Relaxed structures from a DFT study of these cases:
- HfCl4 adsorbed on a full inhibitor layer of butanoic acid (bound by nPrCOOH + OH* → C4H7O2* + H2O; 3.4 per nm²) on amorphous SiO2 with 4.1 OH per nm²
- the reaction [C4H7O2]* + HfCl4 → Cl* + [C4H7O2]HfCl3 at a full inhibitor layer of butanoic acid (bound by nPrCOOH + OH* → C4H7O2* + H2O; 3.4 per nm²) on amorphous SiO2 with 4.1 OH per nm²
- the reaction O-H* + HfCl4 → O-HfCl3* + HCl at a full inhibitor layer of butanoic acid (bound by nPrCOOH + OH* → C4H7O2* + H2O; 3.4 per nm²) on amorphous SiO2 with 4.1 OH per nm²
- HfCl4 adsorbed on a full inhibitor layer of butanoic acid (bound by nPrCOOH + OH* → C4H7O2* + H2O; 3.4 per nm²), less one molecule per cell, on amorphous SiO2 with 4.1 OH per nm²
- the reaction O-H* + HfCl4 → O-HfCl3* + HCl at a full inhibitor layer of butanoic acid (bound by nPrCOOH + OH* → C4H7O2* + H2O; 3.4 per nm²), less one molecule per cell, on amorphous SiO2 with 4.1 OH per nm²
- the reaction [C4H7O2]* + HfCl4 → Cl* + [C4H7O2]HfCl3 at a full inhibitor layer of butanoic acid (bound by nPrCOOH + OH* → C4H7O2* + H2O; 3.4 per nm²), less one molecule per cell, on amorphous SiO2 with 4.1 OH per nm²

They can include metastable forms and reference structures, such as a clean host or a free molecule. Learned potentials proposed many of the starting structures, and made any amorphous part.

A slab (C20Cl4H42HfO65Si29), relaxed in r2SCAN+rVV10 with the first 34 atoms held:
161
Lattice="12.0481 0 0 -0.1842 12.0409 0 0 0 27.5" pbc="T T F"
H 6.495 8.504 6
H 1.397 2.37 6.221
H 5.891 4.253 6.189
H 11.44 11.547 6.235
O 0.269 11.591 6.618
O 0.771 2.226 6.933
O 8.161 3.645 7.092
H 10.633 4.226 7.212
Si 6.606 3.958 7.436
Si 6.571 8.685 7.449
Si 0.771 0.764 7.654
O 7.192 10.182 7.743
H 2.94 4.14 7.884
Si 9.444 3.98 8.027
O 5.941 2.668 8.148
O 7.549 7.546 8.092
O 5.076 8.57 8.086
O 2.237 0.405 8.21
O 6.488 5.182 8.481
O 9.145 0.083 8.704
O 11.695 0.874 8.784
O 9.067 5.368 8.81
O 3.884 10.753 8.875
O 9.703 2.679 8.951
Si 7.654 6.183 8.968
Si 7.948 10.878 9
Si 3.326 0.06 9.347
Si 10.2 1.178 9.301
Si 4.285 9.267 9.312
O 8.806 9.659 9.647
O 2.968 8.441 9.835
O 6.863 11.426 10.101
O 5.329 9.28 10.562
O 2.308 11.819 10.685
Si 3.009 4.293 9.331
O 3.004 5.888 9.471
O 4.473 1.164 9.657
Si 5.359 2.515 9.663
O 4.38 3.747 9.991
O 1.801 3.584 10.149
O 7.275 6.472 10.499
Si 2.846 7.025 10.576
O 6.525 2.628 10.801
O 10.32 1.091 10.907
Si 9.195 9.475 11.216
O 1.395 6.804 11.274
O 11.722 3.265 11.537
O 10.672 10.006 11.503
O 4.127 7.032 11.585
Si 1.29 3.304 11.663
O 9.01 7.956 11.716
Si 7.093 11.47 11.719
O 9.03 3.162 11.783
Si 10.447 2.357 11.921
Si 7.674 7.068 11.931
Si 4.98 8.394 11.925
Si 7.591 2.438 12.005
Si 1.991 0.282 12.135
O 7.905 0.859 12.098
O 8.167 10.348 12.093
O 1.958 1.922 12.224
O 0.295 11.821 12.276
O 6.412 7.921 12.523
O 1.67 4.583 12.624
Si 1.141 6.125 12.729
Si 11.412 10.631 12.798
O 5.865 11.257 12.756
O 8.038 5.855 12.923
O 4.011 9.225 12.91
O 2.753 11.573 13.212
O 11.671 6.137 13.32
O 10.739 1.843 13.419
O 0.228 9.381 13.351
O 7.073 2.823 13.504
H 5.68 4.984 13.62
O 1.896 7.181 13.723
H 3.721 3.701 13.891
O 10.334 11.272 13.856
Si 3.345 10.269 13.969
H 4.503 6.13 14.214
Si 1.119 8.486 14.359
Si 5.899 11.322 14.404
Si 10.284 0.72 14.475
C 5.068 5.228 14.489
Si 8.471 5.755 14.473
Si 7.365 1.907 14.827
C 4.104 4.089 14.837
O 9.01 4.257 14.76
O 9.638 6.829 14.817
O 6.193 0.811 14.866
O 8.759 1.093 14.877
Si 11.225 6.532 14.851
O 2.277 9.461 14.894
O 7.144 10.373 14.904
O 4.511 10.75 14.962
O 0.968 0.071 15.115
H 4.661 3.273 15.305
O 7.134 6.195 15.32
H 9.69 4.195 15.447
H 2.449 5.387 15.353
O 0.032 7.815 15.38
H 9.253 9.318 15.419
C 5.966 5.634 15.61
C 2.939 4.488 15.735
H 2.197 3.688 15.769
O 11.502 5.212 15.762
O 11.083 0.862 15.912
H 3.148 1.256 15.995
C 0.333 0.478 16.06
O 7.1 2.846 16.157
C 7.638 10.412 16.187
C 8.756 9.443 16.381
H 8.297 8.473 16.615
H 3.268 4.69 16.755
O 5.635 5.514 16.776
O 7.19 11.175 17.003
C 3.298 1.111 17.068
C 11.782 4.803 17.052
H 4.311 0.73 17.209
H 2.216 11.194 17.186
O 11.561 3.656 17.317
H 10.678 9.31 17.288
H 9.443 2.439 17.424
H 9.964 10.908 17.385
C 0.831 0.594 17.461
H 8.463 0.993 17.523
C 7.402 2.812 17.455
H 1.232 6.207 17.46
C 9.74 9.84 17.483
C 2.274 0.139 17.642
H 3.235 2.085 17.561
H 0.68 1.634 17.773
C 8.558 2.01 17.918
Cl 8.73 5.685 17.851
C 0.324 5.84 17.952
H 11.679 6.69 17.972
H 0.14 0.013 18.083
O 6.72 3.491 18.214
H 2.456 0.013 18.712
Cl 6.066 7.888 18.678
Hf 6.449 5.571 18.864
C 9.264 9.532 18.896
H 9.068 8.465 19.012
H 8.342 10.065 19.129
H 1.198 4.407 19.282
H 10.885 1.827 19.425
C 8.732 2.012 19.43
C 0.618 5.33 19.357
H 10.031 0.276 19.469
Cl 4.257 4.878 19.477
H 10.02 9.819 19.63
H 10.753 4.375 19.738
C 10.017 1.306 19.833
H 8.74 3.042 19.793
H 1.273 6.056 19.844
H 7.866 1.528 19.889
C 11.415 5.11 20.196
H 10.844 6.034 20.309
H 10.12 1.276 20.918
Cl 7.377 5.409 21.008
H 11.678 4.754 21.193

A slab (C20Cl4H42HfO65Si29), relaxed in r2SCAN+rVV10 with the first 34 atoms held:
161
Lattice="12.0481 0 0 -0.1842 12.0409 0 0 0 27.5" pbc="T T F"
H 6.495 8.504 6
H 1.397 2.37 6.221
H 5.891 4.253 6.189
H 11.44 11.547 6.235
O 0.269 11.591 6.618
O 0.771 2.226 6.933
O 8.161 3.645 7.092
H 10.633 4.226 7.212
Si 6.606 3.958 7.436
Si 6.571 8.685 7.449
Si 0.771 0.764 7.654
O 7.192 10.182 7.743
H 2.94 4.14 7.884
Si 9.444 3.98 8.027
O 5.941 2.668 8.148
O 7.549 7.546 8.092
O 5.076 8.57 8.086
O 2.237 0.405 8.21
O 6.488 5.182 8.481
O 9.145 0.083 8.704
O 11.695 0.874 8.784
O 9.067 5.368 8.81
O 3.884 10.753 8.875
O 9.703 2.679 8.951
Si 7.654 6.183 8.968
Si 7.948 10.878 9
Si 3.326 0.06 9.347
Si 10.2 1.178 9.301
Si 4.285 9.267 9.312
O 8.806 9.659 9.647
O 2.968 8.441 9.835
O 6.863 11.426 10.101
O 5.329 9.28 10.562
O 2.308 11.819 10.685
Si 3.01 4.294 9.33
O 3.006 5.889 9.471
O 4.472 1.163 9.657
Si 5.359 2.514 9.661
O 4.38 3.746 9.992
O 1.8 3.583 10.144
O 7.289 6.469 10.506
Si 2.844 7.025 10.576
O 6.533 2.621 10.789
O 10.332 1.1 10.906
Si 9.192 9.478 11.218
O 1.393 6.796 11.274
O 10.666 10.023 11.497
O 11.731 3.273 11.553
O 4.125 7.034 11.587
Si 1.301 3.307 11.664
O 9.017 7.958 11.725
Si 7.095 11.477 11.718
O 9.034 3.168 11.776
Si 10.452 2.365 11.923
Si 7.678 7.072 11.941
Si 4.978 8.395 11.924
Si 7.599 2.435 11.991
Si 1.995 0.287 12.134
O 7.931 0.859 12.083
O 8.154 10.341 12.092
O 1.97 1.926 12.223
O 0.294 11.84 12.284
O 6.411 7.923 12.525
O 1.701 4.581 12.622
Si 1.157 6.118 12.734
Si 11.415 10.639 12.792
O 5.862 11.298 12.757
O 4.013 9.237 12.901
O 8.028 5.873 12.955
O 2.75 11.583 13.219
O 11.695 6.093 13.346
O 0.247 9.392 13.322
O 10.736 1.839 13.418
O 7.056 2.809 13.481
H 5.744 5.047 13.696
O 1.904 7.191 13.713
H 3.803 3.757 13.922
O 10.333 11.271 13.852
Si 3.347 10.274 13.966
H 4.537 6.185 14.273
Si 1.122 8.494 14.344
Si 5.899 11.341 14.407
Si 10.269 0.717 14.468
Si 8.521 5.665 14.475
C 5.12 5.296 14.553
O 9.115 4.185 14.651
Si 7.361 1.922 14.819
O 6.193 0.823 14.904
O 8.748 1.089 14.88
C 4.155 4.145 14.881
Si 11.254 6.51 14.87
O 9.662 6.754 14.882
O 2.28 9.465 14.888
O 7.178 10.404 14.865
O 4.516 10.752 14.956
O 0.756 12.028 15.178
O 0.022 7.836 15.349
H 4.706 3.331 15.361
H 2.473 5.428 15.355
H 9.615 3.996 15.492
O 7.259 6.008 15.465
H 9.434 9.712 15.634
C 2.964 4.535 15.745
C 5.992 5.711 15.694
H 2.231 3.725 15.758
O 11.066 0.87 15.91
O 11.7 5.302 15.867
H 3.126 1.201 16.003
C 0.306 0.467 16.086
O 7.148 2.922 16.112
C 7.508 10.377 16.197
H 8.478 8.546 16.527
C 8.753 9.608 16.484
H 3.267 4.741 16.772
O 5.562 5.824 16.833
O 10.405 3.823 16.906
C 11.291 4.648 16.98
O 6.826 10.953 17.007
C 3.277 1.103 17.081
H 4.276 0.69 17.234
H 11.46 9.677 17.225
H 2.143 11.219 17.313
C 7.395 2.895 17.427
C 0.794 0.666 17.485
H 9.107 1.697 17.472
H 3.254 2.1 17.53
C 2.226 0.193 17.708
H 0.669 1.729 17.73
H 7.618 0.84 17.805
C 9.394 10.035 17.799
H 9.49 11.126 17.807
C 8.16 1.771 18.02
H 1.067 4.774 18
H 10.678 8.308 18.014
C 10.757 9.397 18.014
H 0.086 0.139 18.135
O 6.976 3.823 18.095
C 0.01 4.993 18.205
Cl 8.547 6.379 18.249
H -0.028 6.086 18.303
H 8.72 9.777 18.619
H 2.398 0.128 18.785
Hf 6.299 5.716 18.975
H 11.184 9.699 18.973
Cl 5.478 7.904 19.163
H 11.599 3.224 19.33
Cl 4.244 4.489 19.277
C 8.396 1.959 19.514
C 11.57 4.309 19.471
H 10.25 0.839 19.598
H 10.522 4.576 19.63
H 8.852 2.938 19.677
H 7.433 1.986 20.03
H 8.633 11.923 19.989
C 9.276 0.866 20.097
H 1.415 4.464 20.528
C 0.362 4.711 20.675
H 0.295 5.786 20.854
Cl 7.061 5.266 21.148
H 9.453 1.04 21.159
H 0.016 4.204 21.576

A slab (C20H42O65Si29), relaxed in r2SCAN+rVV10 with the first 34 atoms held:
156
Lattice="12.0481 0 0 -0.1842 12.0409 0 0 0 30" pbc="T T F"
H 6.495 8.504 6
H 1.397 2.37 6.221
H 5.891 4.253 6.189
H 11.44 11.547 6.236
O 0.269 11.591 6.618
O 0.771 2.226 6.933
O 8.161 3.645 7.092
H 10.633 4.226 7.212
Si 6.606 3.958 7.436
Si 6.571 8.685 7.449
Si 0.771 0.764 7.654
O 7.192 10.182 7.744
H 2.94 4.14 7.884
Si 9.444 3.98 8.027
O 5.941 2.668 8.148
O 7.549 7.546 8.092
O 5.076 8.57 8.086
O 2.237 0.405 8.21
O 6.488 5.182 8.481
O 9.145 0.083 8.704
O 11.695 0.874 8.784
O 9.067 5.368 8.81
O 3.884 10.753 8.875
O 9.703 2.679 8.951
Si 7.654 6.183 8.968
Si 7.948 10.878 9.001
Si 3.326 0.06 9.346
Si 10.2 1.178 9.301
Si 4.285 9.267 9.312
O 8.806 9.659 9.647
O 2.968 8.441 9.835
O 6.863 11.426 10.101
O 5.329 9.28 10.562
O 2.308 11.819 10.685
Si 3.015 4.295 9.331
O 3.017 5.891 9.464
O 4.47 1.164 9.657
Si 5.36 2.513 9.658
O 4.383 3.746 9.991
O 1.808 3.593 10.158
O 7.304 6.458 10.513
Si 2.855 7.022 10.573
O 6.544 2.62 10.768
O 10.338 1.105 10.905
Si 9.191 9.48 11.219
O 1.409 6.781 11.278
O 10.665 10.023 11.509
O 11.74 3.279 11.562
O 4.133 7.036 11.584
Si 1.311 3.304 11.675
O 9.02 7.96 11.726
Si 7.098 11.485 11.717
O 9.038 3.178 11.768
Si 10.453 2.374 11.916
Si 7.683 7.073 11.947
Si 4.983 8.398 11.925
Si 7.599 2.445 11.98
Si 1.992 0.278 12.135
O 7.935 0.868 12.075
O 8.155 10.347 12.092
O 1.969 1.917 12.228
O 0.291 11.835 12.298
O 6.419 7.936 12.516
O 1.717 4.569 12.648
Si 1.175 6.107 12.737
Si 11.402 10.643 12.808
O 5.864 11.304 12.753
O 4.014 9.237 12.902
O 8.016 5.904 12.997
O 2.738 11.572 13.227
O 11.705 6.082 13.338
O 10.728 1.843 13.412
O 7.035 2.836 13.449
O 0.227 9.393 13.351
O 1.903 7.182 13.726
H 5.393 5.202 13.906
O 10.309 11.28 13.859
Si 3.356 10.268 13.972
H 4.238 6.513 14.268
Si 1.125 8.492 14.35
Si 5.893 11.372 14.4
Si 10.219 0.732 14.452
Si 8.485 5.679 14.523
O 9.1 4.198 14.678
C 4.97 5.828 14.697
Si 7.319 1.975 14.81
O 6.159 0.857 14.88
O 8.708 1.121 14.859
Si 11.273 6.492 14.859
O 9.689 6.723 14.927
O 2.285 9.46 14.895
O 7.181 10.461 14.881
O 4.515 10.774 14.958
H 3.512 4.36 15.229
O 0.705 11.996 15.2
C 6.042 6.66 15.328
O 0.035 7.818 15.362
O 7.243 6.008 15.515
H 9.517 4.061 15.56
H 2.898 1.569 15.732
C 4.284 4.935 15.75
O 5.895 7.777 15.738
H 9.439 9.67 15.811
O 11.029 0.909 15.894
O 11.779 5.281 15.857
C 0.266 0.515 16.068
O 7.084 2.967 16.069
H 5.01 4.223 16.143
H 8.255 8.421 16.077
C 7.47 10.334 16.207
H 2.885 6.399 16.549
C 8.598 9.387 16.454
C 3.131 1.592 16.799
H 4.196 1.376 16.903
C 3.674 5.726 16.898
C 11.323 4.749 17.009
O 6.849 10.937 17.047
O 10.253 4.183 17.074
H 2.961 2.609 17.165
H 2.333 11.612 17.226
C 0.794 0.827 17.436
H 9.062 1.926 17.417
C 7.214 2.95 17.433
H 4.425 6.332 17.408
C 2.291 0.583 17.572
H 3.251 5.05 17.643
H 10.889 8.274 17.587
H 7.672 0.919 17.74
H 0.521 1.862 17.675
H 1.16 4.391 17.834
H 9.523 7.184 17.871
C 8.993 9.282 17.918
C 8.122 1.892 17.975
H 0.217 0.209 18.135
O 6.615 3.763 18.078
C 0.23 4.881 18.146
H 0.498 5.942 18.226
C 9.972 8.139 18.163
H 9.428 10.23 18.25
H 8.09 9.136 18.515
H 2.553 0.62 18.633
H 10.242 8.071 19.219
H 11.486 3.276 19.329
H 10.249 0.942 19.452
C 8.372 2.027 19.468
C 11.763 4.326 19.462
H 8.806 3.011 19.667
H 10.84 4.847 19.732
H 8.659 11.982 19.812
C 9.289 0.924 19.977
H 7.417 2.002 19.998
H 1.671 3.932 20.319
C 0.75 4.465 20.569
H 1.012 5.513 20.732
H 9.49 1.03 21.044
H 0.377 4.065 21.511

A slab (C20H42O65Si29), relaxed in r2SCAN+rVV10 with the first 34 atoms held:
156
Lattice="12.0481 0 0 -0.1842 12.0409 0 0 0 30" pbc="T T F"
H 6.495 8.504 6
H 1.397 2.37 6.221
H 5.891 4.253 6.189
H 11.44 11.547 6.236
O 0.269 11.591 6.618
O 0.771 2.226 6.933
O 8.161 3.645 7.092
H 10.633 4.226 7.212
Si 6.606 3.958 7.436
Si 6.571 8.685 7.449
Si 0.771 0.764 7.654
O 7.192 10.182 7.744
H 2.94 4.14 7.884
Si 9.444 3.98 8.027
O 5.941 2.668 8.148
O 7.549 7.546 8.092
O 5.076 8.57 8.086
O 2.237 0.405 8.21
O 6.488 5.182 8.481
O 9.145 0.083 8.704
O 11.695 0.874 8.784
O 9.067 5.368 8.81
O 3.884 10.753 8.875
O 9.703 2.679 8.951
Si 7.654 6.183 8.968
Si 7.948 10.878 9.001
Si 3.326 0.06 9.346
Si 10.2 1.178 9.301
Si 4.285 9.267 9.312
O 8.806 9.659 9.647
O 2.968 8.441 9.835
O 6.863 11.426 10.101
O 5.329 9.28 10.562
O 2.308 11.819 10.685
Si 3.017 4.295 9.33
O 3.028 5.892 9.458
O 4.47 1.161 9.656
Si 5.359 2.511 9.656
O 4.383 3.742 9.991
O 1.807 3.599 10.157
O 7.302 6.458 10.513
Si 2.863 7.021 10.569
O 6.545 2.609 10.762
O 10.343 1.109 10.904
Si 9.174 9.476 11.226
O 1.417 6.784 11.27
O 10.642 10.029 11.532
O 11.737 3.288 11.557
O 4.135 7.034 11.585
Si 1.307 3.311 11.674
O 9.011 7.957 11.735
Si 7.094 11.495 11.713
O 9.035 3.185 11.756
Si 10.451 2.382 11.91
Si 4.989 8.39 11.925
Si 7.603 2.443 11.971
Si 7.68 7.055 11.956
Si 1.984 0.28 12.131
O 7.954 0.868 12.068
O 8.126 10.336 12.095
O 1.959 1.918 12.223
O 0.286 11.829 12.303
O 6.419 7.923 12.526
O 1.716 4.574 12.645
Si 1.186 6.116 12.73
O 5.845 11.358 12.743
Si 11.387 10.65 12.825
O 4.031 9.241 12.908
O 8.037 5.87 12.983
O 2.737 11.575 13.219
O 11.709 6.112 13.309
O 10.714 1.854 13.406
O 7.03 2.826 13.438
O 0.206 9.399 13.379
O 1.907 7.193 13.723
O 10.3 11.299 13.875
Si 3.348 10.273 13.962
Si 1.12 8.492 14.358
Si 5.871 11.402 14.386
Si 10.215 0.757 14.464
Si 8.522 5.649 14.502
O 9.106 4.158 14.671
Si 7.312 1.996 14.811
Si 11.284 6.488 14.837
O 7.153 10.464 14.832
O 6.159 0.865 14.922
O 8.699 1.137 14.876
O 9.697 6.719 14.892
O 2.284 9.465 14.893
O 4.509 10.777 14.954
H 2.391 2.345 15.14
O 0.909 0.025 15.201
O 7.184 6.035 15.389
O 0.04 7.805 15.377
H 9.577 3.953 15.509
H 4.728 6.788 15.48
H 9.358 9.512 15.48
O 11.713 5.216 15.777
O 11.044 0.976 15.882
H 8.195 8.311 15.921
C 0.31 0.684 16.018
C 2.744 2.59 16.145
H 3.821 2.757 16.091
O 7.052 3.006 16.058
H 4.657 5.158 16.126
C 7.486 10.241 16.13
C 8.613 9.268 16.243
H 2.278 3.535 16.444
C 4.644 6.214 16.407
H 2.482 6.32 16.468
C 7.171 6.063 16.744
H 2.901 0.548 16.821
O 10.478 3.853 17.021
C 11.246 4.783 16.977
O 6.888 10.754 17.044
C 2.419 1.477 17.135
C 3.336 6.548 17.109
H 10.95 10.417 17.249
C 0.917 1.237 17.273
C 5.849 6.496 17.3
C 6.817 2.778 17.392
O 8.159 5.801 17.39
H 3.282 7.608 17.373
H 7.474 0.798 17.528
H 5.935 7.575 17.493
H 0.374 2.143 17.553
C 9.226 9.169 17.629
H 8.744 1.993 17.725
H 9.811 8.246 17.678
O 5.957 3.405 17.945
C 10.11 10.368 17.949
H 9.55 11.303 17.869
C 7.714 1.753 18.012
H 3.233 5.968 18.03
H 11.689 6.586 17.954
H 0.707 0.5 18.059
H 2.825 1.728 18.119
H 0.835 5.346 18.158
C 11.798 5.513 18.155
H 5.747 6.013 18.274
H 8.429 9.076 18.371
H 10.517 10.309 18.96
H 10.076 5.241 19.387
C 7.562 1.639 19.521
C 11.158 5.125 19.476
H 11.341 4.063 19.663
H 8.044 0.711 19.843
H 6.502 1.543 19.765
H 7.708 3.761 19.935
H 9.239 2.895 20.054
C 8.169 2.826 20.257
H 11.501 7.027 20.454
C 11.697 5.965 20.624
H 0.729 5.841 20.736
H 8.035 2.735 21.337
H 11.229 5.688 21.569

A slab (C20H42O65Si29), relaxed in r2SCAN+rVV10 with the first 34 atoms held:
156
Lattice="12.0481 0 0 -0.1842 12.0409 0 0 0 30" pbc="T T F"
H 6.495 8.504 6
H 1.397 2.37 6.221
H 5.891 4.253 6.189
H 11.44 11.547 6.235
O 0.269 11.591 6.618
O 0.771 2.226 6.933
O 8.161 3.645 7.092
H 10.633 4.226 7.212
Si 6.606 3.958 7.436
Si 6.571 8.685 7.449
Si 0.771 0.764 7.654
O 7.192 10.182 7.744
H 2.94 4.14 7.884
Si 9.444 3.98 8.027
O 5.941 2.668 8.148
O 7.549 7.546 8.092
O 5.076 8.57 8.086
O 2.237 0.405 8.21
O 6.488 5.182 8.481
O 9.145 0.083 8.704
O 11.695 0.874 8.784
O 9.067 5.368 8.81
O 3.884 10.753 8.875
O 9.703 2.679 8.951
Si 7.654 6.183 8.968
Si 7.948 10.878 9.001
Si 3.326 0.06 9.346
Si 10.2 1.178 9.301
Si 4.285 9.267 9.312
O 8.806 9.659 9.647
O 2.968 8.441 9.835
O 6.863 11.426 10.101
O 5.329 9.28 10.562
O 2.308 11.819 10.685
Si 3.016 4.296 9.33
O 3.022 5.892 9.462
O 4.47 1.163 9.656
Si 5.359 2.512 9.658
O 4.382 3.744 9.991
O 1.806 3.602 10.159
O 7.312 6.451 10.517
Si 2.856 7.022 10.571
O 6.539 2.615 10.771
O 10.333 1.106 10.906
Si 9.187 9.478 11.219
O 1.405 6.79 11.265
O 11.729 3.283 11.544
O 10.66 10.027 11.503
O 4.131 7.033 11.586
Si 1.297 3.31 11.671
O 9.023 7.959 11.731
Si 7.095 11.484 11.717
O 9.028 3.18 11.77
Si 10.446 2.379 11.912
Si 4.984 8.394 11.924
Si 7.593 2.441 11.983
Si 7.689 7.065 11.953
Si 1.989 0.284 12.132
O 7.937 0.865 12.076
O 8.147 10.341 12.091
O 1.961 1.924 12.224
O 0.287 11.843 12.286
O 6.419 7.925 12.511
O 1.679 4.581 12.648
Si 1.143 6.122 12.719
Si 11.395 10.655 12.798
O 5.858 11.314 12.753
O 4.013 9.234 12.899
O 8.033 5.899 13.006
O 2.731 11.572 13.225
O 11.657 6.137 13.284
O 10.728 1.861 13.411
O 0.217 9.408 13.353
O 7.026 2.826 13.454
O 1.87 7.183 13.726
O 10.302 11.3 13.84
H 5.123 5.467 13.951
Si 3.349 10.266 13.967
Si 10.219 0.747 14.447
Si 1.101 8.498 14.351
Si 5.893 11.364 14.402
Si 8.482 5.631 14.532
H 4.176 6.838 14.572
O 9.116 4.157 14.683
Si 7.314 1.972 14.818
C 4.881 6.052 14.843
Si 11.257 6.495 14.827
O 6.163 0.843 14.909
O 8.709 1.128 14.861
O 2.279 9.452 14.89
O 7.206 10.485 14.86
O 9.67 6.683 14.97
O 4.512 10.764 14.953
O 0.705 11.996 15.185
C 6.126 6.718 15.338
O 0 7.824 15.357
H 9.568 4.021 15.548
H 3.339 4.725 15.489
O 7.186 5.852 15.483
O 6.225 7.873 15.644
O 11.836 5.25 15.734
H 8.849 8.756 15.681
H 2.902 1.562 15.772
O 11.031 0.907 15.889
C 4.265 5.133 15.909
H 9.582 10.298 15.991
C 0.265 0.503 16.061
O 7.085 2.961 16.082
H 4.937 4.295 16.095
C 7.506 10.299 16.177
C 8.818 9.606 16.363
C 3.148 1.532 16.836
H 4.204 1.273 16.917
C 11.494 4.668 16.899
O 10.431 4.102 17.042
H 3.305 6.704 17.068
O 6.788 10.717 17.052
H 3.026 2.539 17.247
C 3.988 5.861 17.215
H 2.314 11.555 17.211
C 0.788 0.788 17.437
C 6.997 2.808 17.442
H 1.356 4.131 17.521
C 2.282 0.521 17.578
H 7.371 0.75 17.575
H 8.813 1.74 17.609
H 0.527 1.821 17.688
H 4.911 6.251 17.651
H 8.395 7.15 17.662
C 9.11 9.196 17.798
C 0.535 4.738 17.922
H 0.925 5.761 17.921
H 10.169 8.921 17.859
C 7.792 1.668 18.001
H 3.555 5.183 17.953
H 0.197 0.17 18.123
O 6.317 3.57 18.069
H 7.188 8.295 18.235
C 8.247 8.037 18.283
H 8.97 10.062 18.452
H 2.536 0.53 18.642
H 11.7 3.306 19.251
C 0.119 4.293 19.315
H 8.49 7.775 19.315
H 10.3 5.399 19.392
C 7.78 1.606 19.521
H 8.171 0.631 19.824
H 9.636 2.672 19.829
H 6.744 1.653 19.868
H 8.203 3.699 19.887
H 1.02 4.177 19.923
C 11.212 5.277 19.979
H 11.681 6.258 20.088
C 8.597 2.72 20.161
H 10.921 4.931 20.971
H 8.588 2.645 21.25

A slab (C20H42O65Si29), relaxed in r2SCAN+rVV10 with the first 34 atoms held:
156
Lattice="12.0481 0 0 -0.1842 12.0409 0 0 0 30" pbc="T T F"
H 6.495 8.504 6
H 1.397 2.37 6.221
H 5.891 4.253 6.189
H 11.44 11.547 6.235
O 0.269 11.591 6.618
O 0.771 2.226 6.933
O 8.161 3.645 7.092
H 10.633 4.226 7.212
Si 6.606 3.958 7.436
Si 6.571 8.685 7.449
Si 0.771 0.764 7.654
O 7.192 10.182 7.744
H 2.94 4.14 7.884
Si 9.444 3.98 8.027
O 5.941 2.668 8.148
O 7.549 7.546 8.092
O 5.076 8.57 8.086
O 2.237 0.405 8.21
O 6.488 5.182 8.481
O 9.145 0.083 8.704
O 11.695 0.874 8.784
O 9.067 5.368 8.81
O 3.884 10.753 8.875
O 9.703 2.679 8.951
Si 7.654 6.183 8.968
Si 7.948 10.878 9.001
Si 3.326 0.06 9.346
Si 10.2 1.178 9.301
Si 4.285 9.267 9.312
O 8.806 9.659 9.647
O 2.968 8.441 9.835
O 6.863 11.426 10.101
O 5.329 9.28 10.562
O 2.308 11.819 10.685
Si 3.002 4.295 9.331
O 3.005 5.891 9.457
O 4.473 1.163 9.66
Si 5.356 2.519 9.663
O 4.371 3.745 9.987
O 1.794 3.598 10.161
O 7.307 6.444 10.522
Si 2.856 7.02 10.57
O 6.525 2.648 10.795
O 10.312 1.083 10.909
Si 9.212 9.472 11.211
O 1.413 6.796 11.277
O 10.703 9.979 11.482
O 11.727 3.242 11.565
O 4.141 7.023 11.572
Si 1.295 3.304 11.678
O 9.003 7.961 11.721
Si 7.107 11.466 11.711
O 9.035 3.167 11.774
Si 10.441 2.346 11.926
Si 4.967 8.398 11.914
Si 7.587 2.461 12.002
Si 7.66 7.083 11.956
Si 1.995 0.284 12.135
O 7.866 0.873 12.1
O 8.217 10.383 12.087
O 1.968 1.92 12.225
O 0.297 11.826 12.288
O 6.406 7.972 12.509
O 1.665 4.577 12.648
Si 1.152 6.125 12.732
O 5.88 11.18 12.734
Si 11.429 10.611 12.782
O 3.958 9.224 12.867
O 7.966 5.96 13.069
O 2.746 11.585 13.235
O 11.669 6.188 13.282
O 0.269 9.376 13.333
O 10.686 1.823 13.433
O 7.112 2.858 13.508
O 1.92 7.16 13.737
O 10.326 11.236 13.828
Si 3.335 10.257 13.953
Si 10.21 0.671 14.447
Si 1.141 8.472 14.353
Si 5.89 11.297 14.371
Si 8.332 6.085 14.646
O 6.101 0.805 14.761
O 8.679 1.011 14.837
Si 7.294 1.872 14.793
Si 11.213 6.583 14.808
O 9.666 6.999 14.79
O 2.291 9.451 14.904
O 7.175 10.429 14.942
O 4.529 10.68 14.943
H 4.471 7.092 15.036
O 0.683 11.97 15.188
O 8.677 4.67 15.305
O 7.098 6.922 15.347
O 0.059 7.827 15.38
O 11.588 5.225 15.671
H 7.992 4.229 15.836
H 9.483 9.855 15.806
O 10.976 0.78 15.919
C 4.863 7.275 16.046
C 0.187 0.3 16.112
O 7.129 2.756 16.143
H 5.148 8.333 16.057
C 6.107 6.444 16.155
H 2.994 0.961 16.294
C 7.539 10.556 16.251
H 8.449 8.691 16.562
C 8.743 9.746 16.606
O 6.251 5.462 16.834
H 2.878 7.433 16.814
H 0.68 3.549 17.029
C 11.296 5.113 16.99
O 6.924 11.267 17.01
H 3.644 5.88 17.121
C 3.819 6.959 17.106
H 1.919 10.824 17.23
C 3.08 0.703 17.352
H 11.08 3.08 17.393
H 4.075 0.286 17.504
H 8.9 1.593 17.547
C 6.927 2.341 17.469
H 11.328 9.415 17.545
C 0.587 0.26 17.554
C 11.838 3.849 17.588
O 10.656 5.95 17.575
C 1.81 11.765 17.776
H 3.028 1.627 17.933
O 5.828 2.232 17.904
H 0.47 1.269 17.963
C 9.311 10.108 17.969
H 9.534 11.18 17.979
H 11.697 11.694 18.066
C 8.223 2.164 18.193
H 8.668 3.167 18.276
H 10.322 8.226 18.346
C 10.55 9.291 18.304
C 4.232 7.445 18.489
H 4.393 8.526 18.487
H 8.54 9.959 18.73
H 5.155 6.962 18.812
H 1.92 11.528 18.838
H 2.167 4.538 18.879
H 1.062 5.916 18.946
C 0.077 3.99 19.078
H 3.463 7.223 19.231
C 1.255 4.918 19.345
H 10.968 9.586 19.269
H 7.625 0.523 19.413
H 0.278 3 19.497
C 8.074 1.509 19.555
H 11.229 4.369 19.574
H 10.13 0.82 19.664
H 7.373 2.088 20.159
C 9.415 1.389 20.265
H 1.445 5.019 20.414
H 9.853 2.373 20.453
H 9.313 0.881 21.225
